Relaxed structures: SrAg2SiTe4

In SrAg2SiTe4, every Ag atom was replaced by Li, Na or Cu. Each began in the structure of SrAg2SiTe4, and the atoms and the lattice relaxed within its symmetry.

SrAg2SiTe4 (I222), relaxed in HSE06 (our DFT code):
{"group": "I222", "cell": {"a": 7.515, "b": 7.818, "c": 8.492}, "sites": [["Ag", "4i", 0, 0, 0.3073], ["Si", "2d", 0, 0.5, 0], ["Sr", "2b", 0, 0.5, 0.5], ["Te", "8k", 0.1932, 0.3111, 0.8325]]}

SrAg2SiTe4 (I222), relaxed in optB88-vdW (CP2K):
{"group": "I222", "cell": {"a": 7.657, "b": 7.825, "c": 8.436}, "sites": [["Ag", "4i", 0, 0, 0.3217], ["Si", "2d", 0, 0.5, 0], ["Sr", "2b", 0, 0.5, 0.5], ["Te", "8k", 0.1926, 0.3077, 0.828]]}

SrNa2SiTe4 (I-42m), unstable to distortion according to a learned potential, relaxed in PBEsol (our DFT code):
{"group": "I-42m", "cell": {"a": 8.092, "c": 8.032}, "sites": [["Na", "4d", 0, 0.5, 0.25], ["Si", "2b", 0, 0, 0.5], ["Sr", "2a", 0, 0, 0], ["Te", "8i", 0.1823, 0.1823, 0.676]]}

SrNa2SiTe4 (I-42m), unstable to distortion according to a learned potential, relaxed in HSE06 (our DFT code):
{"group": "I-42m", "cell": {"a": 8.165, "c": 8.207}, "sites": [["Na", "4d", 0, 0.5, 0.25], ["Si", "2b", 0, 0, 0.5], ["Sr", "2a", 0, 0, 0], ["Te", "8i", 0.179, 0.179, 0.6745]]}

SrCu2SiTe4 (I222), unstable to distortion according to a learned potential, relaxed in optB88-vdW (CP2K):
{"group": "I222", "cell": {"a": 7.151, "b": 7.801, "c": 8.56}, "sites": [["Cu", "4i", 0, 0, 0.3483], ["Si", "2d", 0, 0.5, 0], ["Sr", "2b", 0, 0.5, 0.5], ["Te", "8k", 0.2093, 0.3112, 0.8276]]}

SrNa2SiTe4 (I222), held on the lattice of SrAg2SiTe4, relaxed in PBEsol (our DFT code):
{"group": "I222", "cell": {"a": 7.458, "b": 7.477, "c": 8.377}, "sites": [["Na", "4i", 0, 0, 0.2698], ["Si", "2b", 0, 0.5, 0.5], ["Sr", "2d", 0, 0.5, 0], ["Te", "8k", 0.1981, 0.3078, 0.6641]]}
